Relaxed surfaces of Ca4DyB3O10 (Cm)

Miller indices refer to the conventional cell with roughly a = 8.0 Å, b = 15.9 Å, c = 3.5 Å, beta = 101.0°. A slab's termination, or an adsorbate's site, needn't be the most stable one. Unless it was free, the lattice is the bulk crystal's, which may come from another functional.

A (010) slab (6 B, 8 Ca, 2 Dy and 20 O atoms), relaxed in r2SCAN+rVV10:
36
Lattice="3.5086 0 0 -1.5567 7.8788 0 0 0 30.6723" pbc="T T F"
O 0.571 4.926 8.147
O 2.444 2.104 8.177
B 0.782 6.075 8.573
Ca 0.694 1.082 8.687
O 1.053 7.193 9.091
Ca 2.395 3.797 9.356
O 0.582 2.843 10.574
O 0.96 0.553 11.165
O -0.627 5.575 11.243
B 0.992 1.904 11.476
Dy 1.143 6.877 11.499
O 1.395 2.355 12.715
Ca -0.406 3.915 12.87
O 1.406 7.652 13.612
O 1.289 5.282 13.854
B 1.699 6.509 14.34
Ca 1.225 1.033 14.522
O -0.38 2.695 15.133
O -1.158 6.635 15.539
Ca 0.447 4.972 16.151
B 2.478 2.569 16.332
O 2.067 1.343 16.819
O 2.184 3.712 17.06
Ca -1.185 7.855 17.802
O 0.617 6.295 17.957
Dy 1.921 2.938 19.173
B 0.213 5.844 19.196
O 0.152 1.636 19.429
O 0.182 4.493 19.508
O -0.196 6.782 20.099
Ca 1.616 7.736 21.317
O 1.831 3.254 21.581
Ca -0.084 5.021 21.986
B 1.561 2.136 22.099
O 1.35 0.987 22.525
O 1.666 6.044 22.496

A (010) slab (12 B, 16 Ca, 4 Dy and 40 O atoms), relaxed in r2SCAN+rVV10 with the first 32 atoms held:
72
Lattice="7.0172 0 0 -1.5567 7.8788 0 0 0 31.2431" pbc="T T F"
O 1.934 3.504 12.194
O 5.442 3.504 12.194
Ca -1.552 7.872 12.649
Ca 1.957 7.872 12.649
O 0.207 6.441 13.237
O 3.716 6.441 13.237
O 0.042 1.481 14.429
O 3.551 1.481 14.429
Dy 1.804 2.836 14.429
Dy 5.313 2.836 14.429
O 0.098 4.381 14.429
O 3.607 4.381 14.429
B 0.17 5.758 14.429
B 3.679 5.758 14.429
O 0.207 6.441 15.622
O 3.716 6.441 15.622
Ca -1.552 7.872 16.21
Ca 1.957 7.872 16.21
O 1.934 3.504 16.665
O 5.442 3.504 16.665
O 1.727 1.176 17.174
O 5.236 1.176 17.174
Ca 0.176 4.884 17.343
Ca 3.684 4.884 17.343
B 2.172 2.429 17.508
B 5.68 2.429 17.508
O 2.064 6.545 18.12
O 5.573 6.545 18.12
O 2.842 2.605 18.691
O 6.351 2.605 18.691
B 1.393 6.369 19.302
B 4.902 6.369 19.302
O 0.965 2.765 7.702
Ca -0.683 3.974 8.314
Ca 2.524 4.035 8.379
O 4.701 7.538 8.845
O 1.154 7.56 8.767
O 4.439 5.14 8.988
Ca 0.969 1.094 9.127
O 0.846 5.223 9.287
B 4.885 6.363 9.505
Ca 4.49 0.75 9.619
B 1.341 6.486 9.567
O 6.129 2.59 10.077
O 2.911 2.69 10.165
O 2.108 6.58 10.728
O 5.45 6.331 10.78
B 2.19 2.447 11.324
B 5.615 2.437 11.344
Ca 3.705 4.897 11.491
O 1.744 1.184 11.602
Ca 0.158 4.909 11.559
O 5.242 1.184 11.766
Ca 0.955 0.976 19.396
Ca 4.423 0.979 19.393
O 0.954 5.12 19.648
O 4.474 5.144 19.726
O 1.14 7.476 20.115
O 4.649 7.501 20.097
Ca 2.698 3.871 20.745
Ca -0.753 3.872 20.787
O 4.383 2.405 21.202
O 1.034 2.351 21.252
B 0.394 1.635 22.23
B 4.949 1.663 22.2
O -0.667 5.552 22.238
Dy 4.532 6.656 22.178
Dy 1.032 6.846 22.25
O 2.722 5.525 22.264
O 0.775 0.398 22.625
O 4.494 0.441 22.575
O 6.182 2.179 22.666

A (010) slab (18 B, 24 Ca, 6 Dy and 60 O atoms), relaxed in r2SCAN+rVV10 with the first 40 atoms held:
108
Lattice="7.0172 0 0 -1.5567 7.8788 0 0 0 39.1946" pbc="T T F"
O 0.207 6.441 15.622
O 3.716 6.441 15.622
Ca -1.552 7.872 16.21
Ca 1.957 7.872 16.21
O 1.934 3.504 16.665
O 5.442 3.504 16.665
O 1.727 1.176 17.174
O 5.236 1.176 17.174
Ca 0.176 4.884 17.343
Ca 3.684 4.884 17.343
B 2.172 2.429 17.508
B 5.68 2.429 17.508
O 2.064 6.545 18.12
O 5.573 6.545 18.12
O 2.842 2.605 18.691
O 6.351 2.605 18.691
B 1.393 6.369 19.302
B 4.902 6.369 19.302
Ca 0.954 0.945 19.468
Ca 4.463 0.945 19.468
O 0.949 5.116 19.636
O 4.457 5.116 19.636
O 1.155 7.443 20.146
O 4.664 7.443 20.146
Ca -0.774 3.932 20.6
Ca 2.735 3.932 20.6
O 0.985 2.501 21.189
O 4.494 2.501 21.189
O 0.876 0.442 22.381
O 4.385 0.442 22.381
B 0.949 1.818 22.381
B 4.457 1.818 22.381
O -0.736 5.42 22.381
O 2.773 5.42 22.381
Dy 1.026 6.775 22.381
Dy 4.535 6.775 22.381
O 0.985 2.501 23.573
O 4.494 2.501 23.573
Ca -0.774 3.932 24.162
Ca 2.735 3.932 24.162
O 0.932 2.774 7.685
Ca -0.707 3.976 8.338
Ca 2.499 4.043 8.349
O 1.142 7.546 8.772
O 4.667 7.554 8.861
O 4.407 5.153 8.955
Ca 0.955 1.089 9.085
O 0.837 5.213 9.305
B 4.854 6.364 9.491
B 1.327 6.48 9.583
Ca 4.45 0.758 9.654
O 6.116 2.588 10.098
O 2.91 2.699 10.131
O 5.43 6.306 10.761
O 2.081 6.582 10.753
B 2.185 2.426 11.281
B 5.594 2.458 11.362
O 1.759 1.151 11.533
Ca 3.68 4.894 11.492
Ca 0.156 4.915 11.579
O 5.195 1.216 11.801
O 1.908 3.462 12.166
O 5.44 3.534 12.207
Ca -1.557 7.875 12.548
Ca 1.925 7.87 12.705
O 3.7 6.449 13.237
O 0.167 6.478 13.247
O 0.054 1.478 14.4
O 3.532 1.488 14.447
Dy 5.311 2.822 14.417
Dy 1.799 2.852 14.427
O 0.089 4.394 14.4
O 3.604 4.381 14.422
B 0.149 5.771 14.428
B 3.677 5.761 14.425
O 1.154 7.488 24.592
O 4.647 7.478 24.609
O 0.967 5.159 25.111
O 4.475 5.15 25.112
Ca 0.941 0.944 25.335
Ca 4.457 0.971 25.36
B 1.401 6.427 25.437
B 4.9 6.414 25.456
O 6.287 2.537 26.066
O 2.852 2.631 26.091
O 2.05 6.621 26.632
O 5.545 6.611 26.653
B 2.17 2.428 27.268
B 5.682 2.491 27.29
Ca 3.631 4.947 27.328
Ca 0.2 4.999 27.351
O 1.738 1.179 27.604
O 5.249 1.312 27.84
O 5.462 3.666 28.018
O 1.9 3.54 28.074
Ca 1.913 7.838 28.742
Ca -1.534 7.836 28.774
O 3.594 6.362 29.146
O 0.261 6.316 29.227
Dy 5.302 2.712 30.079
B 4.165 5.617 30.139
O 0.116 1.631 30.22
Dy 1.802 2.939 30.229
B -0.396 5.591 30.191
O 3.479 1.605 30.255
O 3.72 4.39 30.503
O -0.026 4.352 30.579
O 5.391 6.143 30.612
